Computed properties of LiCdTi2Al2Ga2 (Fmm2)

LiCdTi2Al2Ga2 was modelled from MgTiGa2 (P4/mmm; itself a constructed crystal) by replacing Mg by Cd, then making a 2 + 2 superlattice of Ga and Al (100) planes, then replacing 50% of the Cd by Li in an ordered pattern.

Our DFT code relaxed the cell in r2SCAN, with our DFT code's soft PAW datasets, plane waves to 500 eV, Gaussian smearing of 0.1 eV. A copy was also relaxed with the hybrid HSE06 (our DFT code) and the machine-learned potential MACE-MPA-0.

Computing times, on virtual CPUs of a shared AMD EPYC server
Method | k-points | One run
r2SCAN (our DFT code) | 6×6×6 | 2.9 min on 1 CPU
r2SCAN (VASP) | 6×6×6 | not given
r2SCAN-L (VASP) | 6×6×6 | not given
r2SCAN+SOC (our DFT code) | 6×6×6 | 3.2 min on 4 CPUs
HISS (our DFT code) | 6×6×6 | 95 s on 12 CPUs
HSE06 (our DFT code) | 6×6×6 | 90 s on 12 CPUs
MACE-MPA-0 | n/a | under 1 s on 1 CPU
One run is the wall time to compute the 16-atom cell from scratch, at fixed geometry with those k-points, plus any analysis of its bands, orbitals and charges, which differs between methods.

HSE06 tends to make a metal's bands too wide and its moments too large, so a GGA is often nearer to measurement. The density of states is a broadened average over interpolated bands, and can be 20% or more from the value at the Fermi level itself.

data_LiCdTi2Al2Ga2
_symmetry_space_group_name_H-M 'Fmm2'
_symmetry_Int_Tables_number 42
_cell_length_a 7.803
_cell_length_b 8.113
_cell_length_c 16.148
_cell_angle_alpha 90
_cell_angle_beta 90
_cell_angle_gamma 90
loop_
_atom_site_label
_atom_site_fract_x
_atom_site_fract_y
_atom_site_fract_z
Li1 0 0 0.9997
Cd1 0 0 0.4988
Li2 0 0 0.7505
Cd2 0 0 0.2516
Ti1 0 0.2505 0.1263
Ti2 0 0.2509 0.3733
Al1 0.25 0.25 0.0002
Ga1 0.25 0.25 0.2488
Al2 0.2493 0 0.1245
Ga2 0.2647 0 0.3767

Property | r2SCAN | HSE06 | MACE-MPA-0
Formation energy (eV/atom) | −0.308 | −0.301 | −0.276
Volume per atom (Å³) | 15.97 | 15.99 | 16.08
Bulk modulus (GPa) | n/a | n/a | 91
Density of states within 0.4 eV of E_F (states/eV per atom) | 0.36 | 0.30 | n/a

It has no band gap in r2SCAN, and the states at the Fermi level are mainly Ti d. It has none in HISS or HSE06 either.

At 0 K, MACE-MPA-0 finds no imaginary vibration in a supercell of 64 atoms.